Relaxed structures from a DFT study of an O vacancy near the interface of amorphous HfO2 on amorphous InGaZnO4

They can include metastable forms and reference structures, such as a clean host or a free molecule. Learned potentials proposed many of the starting structures, and made any amorphous part.

A periodic cell (Ga20Hf40In20O159Zn20, charge +1, net moment 1 μB), relaxed in r2SCAN:
259
Lattice="11 0 0 0 11 0 0 0 26.3517" pbc="T T T"
O 7.902 1.042 0.046
O 6.079 8.396 0.081
In 1.736 9.331 0.23
O 4.377 5.722 0.444
O 5.2 0.087 0.468
Ga 0.874 4.355 0.722
O 3.45 8.283 0.679
In 9.541 2.169 0.911
O 10.378 5.606 0.872
Zn 5.253 2.029 1.006
O 0.226 7.977 1.115
O 7.636 9.783 1.526
Zn 7.005 7.52 1.585
O 7.196 5.44 1.694
In 4.852 9.582 1.833
O 0.758 10.309 1.843
In 1.896 1.055 1.926
In 9.708 9.582 1.861
O 0.771 2.859 1.99
O 1.854 5.388 1.979
Zn 7.283 0.597 2.077
O 3.677 2.163 2.197
Ga 9.009 5.524 2.238
In 3.654 6.617 2.227
O 8.811 7.474 2.298
O 6.656 2.426 2.35
Ga 0.667 6.789 2.472
O 9.275 0.846 2.642
O 9.239 3.67 2.648
O 5.389 7.763 2.77
O 3.212 10.461 2.837
Zn 2.953 3.787 2.873
Zn 6.218 4.21 2.904
O 1.997 7.841 3.14
O 4.526 4.882 3.442
O 5.86 10.868 3.406
O 10.476 5.944 3.635
Ga 1.619 9.63 3.577
Zn 4.249 0.951 3.718
In 0.118 3.86 3.799
Zn 8.162 2.464 3.868
O 10.368 9.303 3.924
O 1.23 0.641 4.092
O 7.705 6 4.522
In 9.159 7.618 4.521
In 10.2 0.389 4.597
O 2.014 4.028 4.571
In 5.841 7.209 4.737
O 3.726 6.85 4.916
Ga 6.849 10.401 4.857
O 6.774 3.296 5.027
O 7.33 8.677 4.985
O 8.177 0.706 5.229
O 10.193 2.647 5.189
O 3.755 1.751 5.389
O 2.1 9.464 5.431
In 3.699 4.824 5.501
Ga 7.293 4.829 5.887
In 2.041 0.639 6.079
Zn 5.433 2.192 6.082
Ga 3.043 8.036 6.095
O 5.985 0.115 6.341
O 5.676 5.64 6.307
O 9.942 7.526 6.481
O 10.978 10.737 6.485
O 4.783 8.511 6.71
Zn 0.424 8.799 6.758
Ga 10.632 3.058 6.937
Ga 7.729 0.997 7.093
O 0.09 4.774 7.389
O 8.356 4.905 7.395
O 1.859 7.434 7.352
O 3.328 4.457 7.509
Ga 4.888 10.173 7.493
O 1.006 1.928 7.581
Ga 9.782 6.105 7.588
O 6.466 2.278 7.721
Zn 5.616 7.011 7.7
O 3.155 10.771 7.724
O 9.195 2.172 7.768
Zn 1.78 5.598 7.968
O 8.45 10.59 8.045
In 10.398 0.375 8.411
O 7.218 7.293 8.718
O 0.615 9.52 8.826
In 7.828 3.487 8.941
Zn 2.055 2.249 9.122
O 5.752 10.45 9.073
Ga 4.248 4.562 9.166
O 4.508 6.474 9.183
O 10.266 6.652 9.342
In 7.567 9.223 9.286
Ga 2.38 10.029 9.261
Zn 5.476 1.417 9.46
O 3.928 2.735 9.598
O 6.099 4.511 9.963
O 2.391 5.425 9.965
O 3.648 8.947 10.02
Ga 10.917 8.314 10.057
O 2.133 0.489 10.296
O 7.149 2.001 10.297
O 10.076 0.853 10.373
In 6.286 6.62 10.55
Ga 3.155 7.163 10.462
O 9.107 3.937 10.585
O 9.289 8.979 10.604
Ga 9.641 5.666 10.791
O 1.296 2.756 10.878
O 1.414 7.899 11.072
O 6.482 8.78 11.103
Ga 4.923 9.867 11.138
O 4.994 0.714 11.333
In 8.331 0.74 11.386
Ga 1.626 4.455 11.373
Zn 0.605 0.641 11.557
In 3.318 1.898 11.599
Zn 6.606 3.321 11.683
O 8.168 6.381 11.661
O 4.477 6.734 11.795
O 0.079 5.333 11.92
O 3.208 3.981 12.292
In 8.612 8.445 12.537
O 0.283 9.962 12.57
In 9.713 3.32 12.672
O 7.759 2.18 12.939
Ga 4.25 5.318 12.912
Ga 1.091 8.357 12.945
O 4.283 9.468 12.859
O 5.98 4.537 13.049
O 8.033 10.509 12.989
O 10.618 1.511 13.18
O 2.525 1.034 13.317
O 10.434 7.495 13.37
Zn 7.546 5.819 13.52
O 2.149 6.72 13.457
Zn 5.605 8.462 13.688
O 0.785 3.831 13.783
O 7.249 7.673 13.86
Zn 10.153 10.666 13.916
Hf 0.416 5.783 14.083
Zn 3.229 10.378 14.148
Hf 1.275 2.025 14.522
Hf 7.31 0.914 14.61
O 1.875 8.854 14.737
O 4.316 5.586 14.766
O 5.521 2.255 15.084
O 7.565 4.888 15.236
Hf 5.713 4.218 15.331
Hf 3.09 7.235 15.335
O 8.819 10.773 15.37
O 0.518 0.24 15.504
O 4.795 8.29 15.487
O 8.34 2.27 15.717
O 10.19 5.778 15.711
O 5.97 10.829 15.734
O 1.693 5.746 15.809
O 2.733 2.578 15.87
O 10.958 2.672 16.055
O 3.172 10.786 16.057
Hf 9.194 4.125 16.272
Hf 9.843 1.037 16.572
Hf 4.452 1.228 16.553
Hf 1.289 9.716 16.713
O 7.535 7.771 16.938
Hf 6.014 9.105 16.984
O 10.759 8.169 17.058
O 2.412 7.887 17.18
O 5.56 4.414 17.294
Hf 0.573 6.352 17.403
Hf 1.717 3.285 17.536
O 10.875 4.332 17.692
O 10.344 10.523 17.82
O 8.297 4.633 17.92
O 5.858 1.537 18.015
O 5.152 7.525 18.062
Hf 9.015 8.655 18.142
Hf 6.728 6.147 18.232
O 9.287 1.925 18.323
O 3.462 2.304 18.274
O 7.56 10.082 18.264
O 2.124 10.283 18.389
O 2.09 5.145 18.533
O 4.91 10.078 18.493
O 0.984 1.952 18.759
Hf 3.515 8.544 19.048
Hf 5.236 3.26 19.154
Hf 9.826 3.708 19.346
O 10.581 6.186 19.312
O 8.122 7.18 19.303
Hf 6.283 0.276 19.686
Hf 9.842 0.381 19.684
Hf 2.584 0.828 19.731
O 1.665 7.788 19.725
O 5.793 5.315 19.753
O 9.991 9.076 19.929
O 6.836 2.541 20.182
O 4.574 1.284 20.375
Hf 1.377 5.791 20.358
O 8.615 4.737 20.507
O 3.007 9.941 20.635
O 8.136 0.065 20.692
O 0.596 0.175 20.692
O 0.393 4.061 20.723
O 4.247 7.622 20.696
O 9.741 2.154 20.795
O 4.167 3.828 20.795
Hf 9.263 6.621 20.964
Hf 0.797 9.115 21.083
O 2.292 2.028 21.395
O 6.001 9.953 21.431
Hf 4.651 5.733 21.612
Hf 7.51 3.579 21.786
O 0.151 7.042 21.76
Hf 0.415 2.265 21.917
O 7.955 7.829 21.879
O 2.527 5.921 21.983
Hf 4.138 2.347 22.337
O 6.501 5.237 22.297
Hf 4.201 9.23 22.279
Hf 7.912 9.788 22.342
O 10.099 9.585 22.538
O 2.101 8.68 22.617
O 4.037 0.234 22.846
O 8.937 5.595 22.849
O 6.166 2.431 22.89
O 5.101 7.401 23.112
O 4.153 4.299 23.219
O 8.716 2.908 23.27
O 0.627 0.832 23.466
O 0.421 3.424 23.545
Hf 1.535 6.956 23.468
Hf 7.241 6.749 23.581
O 8.521 0.144 23.948
O 7.268 8.8 24.077
O 3.273 2.133 24.306
Hf 9.691 4.423 24.377
Hf 10.39 10.435 24.369
O 3.965 9.275 24.523
O 6.125 0.319 24.57
Hf 7.324 1.993 24.593
O 0.085 6.031 24.597
O 2.954 6.335 24.703
Hf 4.13 0.252 24.878
O 5.894 5.84 24.897
O 0.611 8.637 24.878
Hf 1.213 2.061 25.032
Hf 4.005 4.35 25.191
O 8.492 6.365 25.245
Hf 4.577 7.419 25.341
O 8.24 3.61 25.634
O 5.575 3.07 25.74
Hf 7.265 10.025 25.781
O 10.791 0.801 25.919
O 10.746 3.337 25.937
Hf 10.156 7.292 25.87
O 9.296 9.265 25.884
O 2.262 3.697 26.019
O 2.386 0.404 26.118
Zn 6.842 4.824 26.259

A periodic cell (Ga20Hf40In20O159Zn20, charge +1, net moment 1 μB), relaxed in r2SCAN:
259
Lattice="11 0 0 0 11 0 0 0 26.3517" pbc="T T T"
O 7.878 1.044 0.03
O 6.076 8.396 0.107
In 1.739 9.311 0.261
O 4.411 5.703 0.448
O 5.187 0.083 0.451
Ga 0.889 4.345 0.727
O 3.464 8.27 0.674
In 9.517 2.187 0.893
O 10.382 5.596 0.903
Zn 5.248 2.026 0.996
O 0.237 7.964 1.129
O 7.635 9.799 1.532
Zn 7 7.533 1.627
O 7.2 5.456 1.71
In 4.854 9.586 1.835
In 1.895 1.06 1.925
In 9.711 9.592 1.871
O 0.759 10.309 1.852
O 0.774 2.861 1.994
O 1.86 5.382 1.992
Zn 7.282 0.615 2.076
O 3.678 2.174 2.196
In 3.662 6.607 2.218
O 6.655 2.45 2.319
Ga 9.009 5.537 2.272
O 8.82 7.494 2.298
Ga 0.68 6.788 2.496
O 9.276 0.864 2.626
O 9.243 3.681 2.655
O 5.371 7.774 2.796
O 3.215 10.464 2.837
Zn 2.978 3.786 2.934
Zn 6.193 4.226 2.899
O 2.015 7.847 3.147
O 5.861 10.89 3.403
O 4.521 4.923 3.48
Ga 1.629 9.634 3.594
Zn 4.241 0.958 3.72
O 10.475 5.959 3.657
Zn 8.16 2.481 3.848
In 0.128 3.872 3.798
O 10.365 9.328 3.937
O 1.243 0.648 4.088
O 7.675 6.043 4.495
In 9.143 7.649 4.528
In 10.211 0.421 4.594
O 2.016 4.03 4.613
In 5.796 7.23 4.771
Ga 6.854 10.423 4.853
O 6.776 3.315 5.002
O 3.687 6.854 5.012
O 7.309 8.695 5
O 8.185 0.732 5.215
O 10.217 2.668 5.202
O 3.751 1.772 5.389
O 2.092 9.476 5.46
In 3.668 4.834 5.595
Ga 7.286 4.86 5.845
Zn 5.444 2.21 6.05
In 2.035 0.672 6.085
Ga 3.028 8.063 6.178
O 6.006 0.142 6.344
O 5.67 5.638 6.346
O 9.947 7.585 6.481
O 10.987 10.806 6.501
O 4.786 8.527 6.76
Zn 0.408 8.871 6.758
Ga 10.641 3.128 6.94
Ga 7.77 1.038 7.078
O 8.376 4.955 7.327
O 0.116 4.837 7.406
O 1.846 7.535 7.475
Ga 4.914 10.206 7.499
O 1.005 1.984 7.626
O 3.283 4.537 7.648
Ga 9.794 6.155 7.582
O 6.469 2.301 7.699
Zn 5.633 7.02 7.74
O 3.188 10.841 7.735
O 9.208 2.226 7.767
Zn 1.756 5.697 8.101
O 8.497 10.664 8.078
In 10.421 0.483 8.448
O 7.276 7.297 8.715
In 7.751 3.588 8.857
O 0.624 9.664 8.875
Zn 2.17 2.397 9.043
O 5.794 10.464 9.081
Ga 4.242 4.622 9.308
O 4.58 6.527 9.291
O 10.344 6.733 9.323
In 7.625 9.236 9.262
Ga 2.413 10.098 9.255
Zn 5.577 1.467 9.439
O 3.995 2.739 9.592
Ga 10.949 8.386 10.04
O 3.671 8.998 10.009
O 6.115 4.535 10.102
O 9.231 4.083 10.237
O 2.472 5.517 10.156
O 2.159 0.559 10.328
O 7.247 2.111 10.283
O 10.095 1.004 10.5
In 6.386 6.644 10.585
Ga 3.22 7.245 10.561
O 9.321 9.041 10.605
O 1.409 2.964 10.825
Ga 9.665 5.774 10.768
O 1.432 7.988 11.089
O 6.535 8.807 11.114
Ga 4.986 9.911 11.072
O 5.135 0.739 11.311
In 8.143 0.675 11.408
In 10.409 2.913 11.469
Zn 0.723 0.348 11.597
In 3.436 1.869 11.584
Ga 1.864 4.555 11.672
O 8.217 6.401 11.678
Zn 6.692 3.372 11.802
O 0.004 5.136 11.892
O 4.599 6.815 11.943
O 3.61 3.953 12.138
In 8.602 8.422 12.53
O 0.18 9.9 12.64
O 4.268 9.514 12.763
Ga 4.505 5.292 12.947
O 7.517 2.033 12.972
Ga 1.048 8.311 12.958
O 8.141 10.463 13.043
O 10.705 1.637 13.105
O 2.537 1.026 13.271
O 6.218 4.617 13.303
O 10.416 7.423 13.348
O 2.072 6.648 13.355
Zn 5.505 8.28 13.444
O 1.297 3.917 13.583
O 7.218 7.705 13.887
Zn 10.06 10.802 13.874
Hf 0.263 5.658 13.981
Zn 7.721 5.888 13.979
Zn 3.254 10.349 14.111
Hf 1.298 2.103 14.434
O 9.454 5.061 14.597
Hf 7.239 0.95 14.652
O 1.838 8.832 14.685
O 4.103 5.444 14.779
O 5.5 2.237 15.133
Hf 2.924 7.136 15.231
O 4.661 8.161 15.282
O 8.805 10.861 15.416
O 0.531 0.268 15.462
Hf 5.552 4.209 15.468
O 5.896 10.781 15.715
O 8.266 2.329 15.765
O 1.251 5.943 15.792
O 2.726 2.572 15.871
O 7.201 5.211 15.91
O 10.968 2.728 15.961
O 3.17 10.718 16.021
Hf 9.066 4.074 16.309
Hf 9.894 1.06 16.559
Hf 4.392 1.222 16.561
Hf 5.8 8.972 16.747
Hf 1.293 9.758 16.664
O 7.508 8.049 16.924
O 2.429 7.882 17.13
O 10.712 8.135 17.101
O 5.185 4.19 17.373
Hf 1.652 3.317 17.491
O 10.81 4.547 17.478
Hf 0.783 6.549 17.733
O 10.45 10.568 17.831
O 5.074 7.363 17.904
O 5.752 1.432 18.035
O 8.287 4.587 18.065
O 9.311 2.055 18.247
Hf 6.731 6.055 18.156
Hf 9.002 8.729 18.163
O 3.337 2.196 18.277
O 2.173 10.279 18.334
O 5.067 9.889 18.486
O 2.108 5.059 18.583
O 7.959 10.424 18.574
O 0.877 2.089 18.77
Hf 3.549 8.485 19.018
Hf 5.114 3.167 19.178
O 8.103 7.13 19.19
Hf 9.893 3.851 19.328
O 10.614 6.009 19.409
Hf 9.619 0.506 19.618
O 1.622 7.64 19.567
Hf 2.49 0.812 19.72
O 5.826 5.208 19.705
Hf 6.274 0.242 19.753
O 9.981 8.75 19.982
O 6.775 2.429 20.138
O 4.487 1.244 20.372
Hf 1.442 5.685 20.511
O 0.432 0.132 20.597
O 8.666 4.753 20.592
O 4.231 7.551 20.642
O 2.949 9.879 20.587
O 9.639 2.249 20.755
O 4.061 3.822 20.802
O 0.451 4.007 20.81
O 8.108 0.169 20.925
Hf 9.27 6.691 20.951
Hf 0.725 9.094 21.072
O 2.215 1.942 21.421
O 5.963 9.913 21.421
Hf 4.699 5.686 21.622
Hf 7.521 3.467 21.695
O 0.214 6.977 21.771
O 7.878 7.826 21.839
Hf 0.33 2.2 21.915
O 2.591 5.94 22.08
Hf 4.09 2.308 22.341
O 6.549 5.161 22.282
Hf 4.158 9.197 22.264
Hf 7.875 9.768 22.393
O 10.107 9.509 22.545
O 2.066 8.683 22.59
O 4.013 0.187 22.832
O 6.133 2.379 22.839
O 9.003 5.714 22.892
O 5.099 7.365 23.071
O 4.176 4.265 23.23
O 8.673 2.916 23.265
O 0.598 0.789 23.458
O 0.382 3.372 23.536
Hf 1.532 6.984 23.533
Hf 7.261 6.713 23.561
O 8.526 0.082 23.985
O 7.261 8.743 24.111
O 3.241 2.081 24.282
Hf 9.685 4.417 24.365
Hf 10.39 10.396 24.387
O 6.12 0.284 24.544
O 3.959 9.238 24.496
Hf 7.258 2.011 24.596
O 0.099 6.006 24.638
O 2.964 6.337 24.74
Hf 4.119 0.218 24.87
O 5.898 5.824 24.878
O 0.624 8.605 24.896
Hf 1.196 2.042 25.021
Hf 4.022 4.348 25.202
O 8.476 6.319 25.293
Hf 4.603 7.413 25.338
O 8.24 3.596 25.637
O 5.567 3.018 25.687
Hf 7.275 10.022 25.79
O 10.78 0.789 25.912
O 10.749 3.341 25.935
Hf 10.148 7.257 25.908
O 9.303 9.236 25.907
O 2.269 3.678 26.005
O 2.38 0.376 26.111
Zn 6.928 4.909 26.249

A periodic cell (Ga20Hf40In20O159Zn20, charge +2), relaxed in r2SCAN:
259
Lattice="11 0 0 0 11 0 0 0 26.3517" pbc="T T T"
O 7.876 1.044 0.039
O 6.074 8.403 0.113
In 1.736 9.319 0.26
O 5.191 0.088 0.46
O 4.417 5.704 0.454
Ga 0.899 4.347 0.729
O 3.46 8.275 0.677
In 9.518 2.187 0.885
O 10.399 5.609 0.917
Zn 5.246 2.028 0.991
O 0.229 7.978 1.136
O 7.645 9.795 1.538
Zn 7.005 7.539 1.623
O 7.207 5.462 1.702
In 4.854 9.587 1.835
In 1.905 1.064 1.923
In 9.717 9.589 1.873
O 0.763 10.315 1.865
O 0.79 2.867 2.004
O 1.866 5.383 2.002
Zn 7.278 0.614 2.07
O 3.685 2.18 2.207
In 3.657 6.616 2.207
O 6.644 2.453 2.334
Ga 9.014 5.539 2.272
O 8.816 7.49 2.32
Ga 0.675 6.789 2.493
O 9.265 0.887 2.642
O 9.248 3.687 2.654
O 5.371 7.772 2.796
O 3.222 10.469 2.848
Zn 2.978 3.795 2.932
Zn 6.177 4.237 2.853
O 2.011 7.847 3.153
O 5.87 10.889 3.413
O 4.529 4.927 3.496
Ga 1.637 9.637 3.593
Zn 4.254 0.965 3.721
O 10.48 5.96 3.668
Zn 8.153 2.482 3.828
In 0.132 3.876 3.796
O 10.355 9.333 3.947
O 1.249 0.651 4.098
O 7.676 6.028 4.51
In 9.14 7.646 4.531
In 10.215 0.427 4.592
O 2.021 4.023 4.622
In 5.799 7.203 4.757
Ga 6.86 10.409 4.859
O 6.803 3.281 5.04
O 3.693 6.857 5.023
O 7.298 8.676 5.018
O 8.197 0.706 5.236
O 10.229 2.673 5.205
O 3.764 1.768 5.403
O 2.092 9.477 5.466
In 3.662 4.838 5.597
Ga 7.288 4.842 5.854
In 2.042 0.67 6.084
Zn 5.464 2.189 6.053
Ga 3.03 8.066 6.185
O 5.665 5.615 6.349
O 6.016 0.131 6.356
O 9.943 7.584 6.487
O 10.99 10.809 6.506
Zn 0.407 8.872 6.746
O 4.78 8.526 6.781
Ga 10.65 3.127 6.938
Ga 7.779 1.029 7.084
O 8.373 4.95 7.344
O 0.114 4.835 7.422
O 1.842 7.534 7.474
Ga 4.914 10.204 7.507
O 1.014 1.986 7.626
Ga 9.791 6.153 7.584
O 6.478 2.287 7.717
O 3.278 4.538 7.651
Zn 5.632 7.01 7.728
O 3.192 10.846 7.74
O 9.22 2.222 7.766
Zn 1.756 5.702 8.106
O 8.503 10.677 8.117
In 10.437 0.485 8.45
O 7.274 7.289 8.702
In 7.771 3.564 8.866
O 0.628 9.667 8.869
Zn 2.188 2.407 9.03
O 5.8 10.461 9.085
In 7.618 9.224 9.246
Ga 4.247 4.622 9.308
O 4.592 6.518 9.289
O 10.339 6.741 9.323
Ga 2.413 10.103 9.259
Zn 5.59 1.465 9.451
O 4.008 2.748 9.586
Ga 10.944 8.397 10.034
O 3.674 9 10.005
O 6.134 4.521 10.099
O 9.24 4.073 10.248
O 2.478 5.53 10.155
O 2.15 0.57 10.315
O 7.274 2.079 10.29
O 10.136 1.022 10.494
In 6.388 6.641 10.578
Ga 3.227 7.251 10.559
O 9.316 9.064 10.581
O 1.446 2.991 10.816
Ga 9.669 5.772 10.762
O 1.429 7.995 11.076
O 6.541 8.81 11.097
Ga 4.993 9.918 11.068
O 5.109 0.749 11.299
In 8.235 0.722 11.442
In 10.462 2.934 11.47
Zn 0.762 0.35 11.64
In 3.423 1.886 11.578
O 8.221 6.416 11.646
Ga 1.882 4.586 11.688
Zn 6.697 3.373 11.803
O 0.008 5.134 11.881
O 4.607 6.819 11.933
O 3.621 3.963 12.14
In 8.601 8.424 12.507
O 0.149 9.88 12.618
O 4.28 9.524 12.757
Ga 4.52 5.303 12.948
Ga 1.039 8.298 12.945
O 7.511 2.041 12.977
O 8.14 10.461 13.014
O 10.677 1.633 13.091
O 2.483 1.005 13.229
O 6.229 4.627 13.297
O 2.069 6.622 13.327
O 10.408 7.407 13.326
Zn 5.508 8.292 13.454
O 1.277 3.901 13.572
O 7.224 7.71 13.869
Zn 10.064 10.773 13.891
Hf 0.254 5.649 13.983
Zn 7.715 5.898 14.017
Zn 3.246 10.346 14.099
Hf 1.281 2.091 14.443
O 9.445 5.054 14.598
Hf 7.221 0.95 14.653
O 1.837 8.822 14.652
O 4.104 5.445 14.773
O 5.483 2.232 15.125
Hf 2.921 7.136 15.219
O 4.659 8.158 15.277
O 0.507 0.254 15.441
O 8.784 10.851 15.403
Hf 5.544 4.203 15.473
O 5.882 10.776 15.71
O 8.243 2.322 15.772
O 1.246 5.946 15.779
O 2.709 2.564 15.858
O 7.192 5.207 15.917
O 10.946 2.713 15.952
O 3.149 10.723 16.001
Hf 9.06 4.062 16.316
Hf 9.872 1.049 16.556
Hf 4.386 1.214 16.562
Hf 1.289 9.754 16.665
Hf 5.799 8.965 16.75
O 7.508 8.043 16.922
O 2.424 7.884 17.114
O 10.711 8.133 17.096
O 5.163 4.176 17.367
Hf 1.651 3.313 17.494
O 10.811 4.542 17.469
Hf 0.781 6.545 17.73
O 10.454 10.566 17.823
O 5.072 7.359 17.9
O 5.749 1.428 18.03
O 8.288 4.586 18.067
O 9.309 2.055 18.241
Hf 6.736 6.056 18.161
Hf 9.003 8.726 18.163
O 3.331 2.187 18.27
O 2.171 10.281 18.326
O 5.064 9.888 18.479
O 2.107 5.055 18.577
O 7.963 10.426 18.564
O 0.871 2.097 18.778
Hf 3.55 8.48 19.018
Hf 5.111 3.161 19.178
O 8.103 7.131 19.192
Hf 9.899 3.849 19.33
O 10.615 6.006 19.405
Hf 9.622 0.505 19.617
O 1.625 7.635 19.557
Hf 2.489 0.809 19.722
O 5.827 5.199 19.701
Hf 6.276 0.241 19.75
O 9.984 8.751 19.978
O 6.774 2.424 20.135
O 4.485 1.242 20.369
Hf 1.446 5.684 20.51
O 0.435 0.131 20.596
O 8.67 4.751 20.594
O 4.233 7.548 20.639
O 2.949 9.876 20.582
O 9.641 2.247 20.752
O 4.059 3.821 20.802
O 0.452 4.008 20.814
O 8.111 0.164 20.92
Hf 9.273 6.689 20.953
Hf 0.726 9.093 21.072
O 2.216 1.94 21.422
O 5.965 9.914 21.418
Hf 4.701 5.683 21.621
Hf 7.519 3.466 21.691
O 0.218 6.977 21.768
O 7.881 7.827 21.839
Hf 0.331 2.199 21.915
O 2.593 5.938 22.08
Hf 4.09 2.308 22.341
O 6.552 5.163 22.28
Hf 4.16 9.197 22.263
Hf 7.874 9.769 22.392
O 10.108 9.511 22.546
O 2.069 8.682 22.589
O 4.015 0.187 22.832
O 6.135 2.377 22.841
O 9.007 5.719 22.895
O 5.099 7.367 23.072
O 4.18 4.264 23.23
O 8.675 2.919 23.26
O 0.6 0.79 23.462
O 0.385 3.371 23.539
Hf 1.538 6.983 23.531
Hf 7.264 6.715 23.558
O 8.526 0.086 23.988
O 7.262 8.744 24.114
O 3.243 2.081 24.285
Hf 9.693 4.414 24.359
Hf 10.391 10.399 24.385
O 6.122 0.283 24.55
O 3.959 9.239 24.498
Hf 7.262 2.009 24.592
O 0.105 6.005 24.638
O 2.969 6.337 24.745
Hf 4.122 0.218 24.87
O 5.9 5.827 24.878
O 0.627 8.607 24.898
Hf 1.201 2.046 25.023
Hf 4.029 4.35 25.202
O 8.48 6.321 25.299
Hf 4.606 7.417 25.335
O 8.251 3.59 25.638
O 5.574 3.02 25.689
Hf 7.28 10.021 25.791
O 10.783 0.793 25.918
O 10.757 3.349 25.942
Hf 10.155 7.26 25.903
O 9.306 9.237 25.908
O 2.279 3.677 26.012
O 2.384 0.379 26.12
Zn 6.947 4.915 26.235
